Relaxed crystal structures

CaY2BiTe2 (Immm), relaxed in r2SCAN+rVV10:
{"group": "Immm", "cell": {"a": 4.408, "b": 6.251, "c": 13.317}, "sites": [["Ca", "2a", 0, 0, 0], ["Y", "4i", 0, 0, 0.3375], ["Te", "4j", 0.5, 0, 0.1704], ["Bi", "2d", 0.5, 0, 0.5]]}

Th2BiTe (P4/mmm), relaxed in r2SCAN+rVV10:
{"group": "P4/mmm", "cell": {"a": 3.888, "c": 7.769}, "sites": [["Th", "2h", 0.5, 0.5, 0.2475], ["Bi", "1a", 0, 0, 0], ["Te", "1b", 0, 0, 0.5]]}

BiZr3Te2 (P-62m), relaxed in r2SCAN+rVV10:
{"group": "P-62m", "cell": {"a": 6.628, "c": 3.898}, "sites": [["Zr", "3g", 0.3371, 0, 0.5], ["Bi", "1a", 0, 0, 0], ["Te", "2c", "1/3", "2/3", 0]]}

Lu4Bi3Te (Pm-3m), relaxed in r2SCAN+rVV10:
{"group": "Pm-3m", "cell": {"a": 6.141}, "sites": [["Lu", "1b", 0.5, 0.5, 0.5], ["Lu", "3d", 0.5, 0, 0], ["Bi", "3c", 0, 0.5, 0.5], ["Te", "1a", 0, 0, 0]]}

BiTh3Te2 (P-3m1), relaxed in r2SCAN+rVV10:
{"group": "P-3m1", "cell": {"a": 5.47, "c": 6.722}, "sites": [["Th", "1b", 0, 0, 0.5], ["Th", "2d", "1/3", "2/3", 0.8336], ["Bi", "1a", 0, 0, 0], ["Te", "2d", "1/3", "2/3", 0.3378]]}

Y2BiTe (P63/mmc), relaxed in r2SCAN+rVV10:
{"group": "P6_3/mmc", "cell": {"a": 4.367, "c": 14.737}, "sites": [["Y", "4f", "1/3", "2/3", 0.1199], ["Bi", "2a", 0, 0, 0], ["Te", "2d", "1/3", "2/3", 0.75]]}

LaBiTe (P4/nmm), relaxed in r2SCAN:
{"group": "P4/nmm", "origin": 2, "cell": {"a": 4.509, "c": 9.767}, "sites": [["La", "2c", 0.25, 0.25, 0.2865], ["Te", "2c", 0.25, 0.25, 0.6285], ["Bi", "2a", 0.75, 0.25, 0]]}

BiThTe (P4/nmm), relaxed in r2SCAN:
{"group": "P4/nmm", "origin": 2, "cell": {"a": 4.528, "c": 9.231}, "sites": [["Th", "2c", 0.25, 0.25, 0.2741], ["Te", "2c", 0.25, 0.25, 0.6315], ["Bi", "2a", 0.75, 0.25, 0]]}

Th2Bi3Te (P4mm), relaxed in r2SCAN+rVV10:
{"group": "P4mm", "cell": {"a": 4.5, "c": 9.343}, "sites": [["Th", "1a", 0, 0, 0.274], ["Th", "1b", 0.5, 0.5, 0.7193], ["Bi", "1a", 0, 0, 0.6276], ["Te", "1b", 0.5, 0.5, 0.366], ["Bi", "2c", 0.5, 0, -0.0014]]}

La3Bi2Te (Immm), relaxed in r2SCAN:
{"group": "Immm", "cell": {"a": 4.673, "b": 6.604, "c": 14.007}, "sites": [["La", "2a", 0, 0, 0], ["La", "4i", 0, 0, 0.3314], ["Bi", "4j", 0.5, 0, 0.1662], ["Te", "2d", 0.5, 0, 0.5]]}

Y2Bi3Te (P4mm), relaxed in r2SCAN:
{"group": "P4mm", "cell": {"a": 4.41, "c": 9.356}, "sites": [["Y", "1a", 0, 0, 0.285], ["Y", "1b", 0.5, 0.5, 0.7178], ["Bi", "1a", 0, 0, 0.6373], ["Te", "1b", 0.5, 0.5, 0.3765], ["Bi", "2c", 0.5, 0, 0.0036]]}
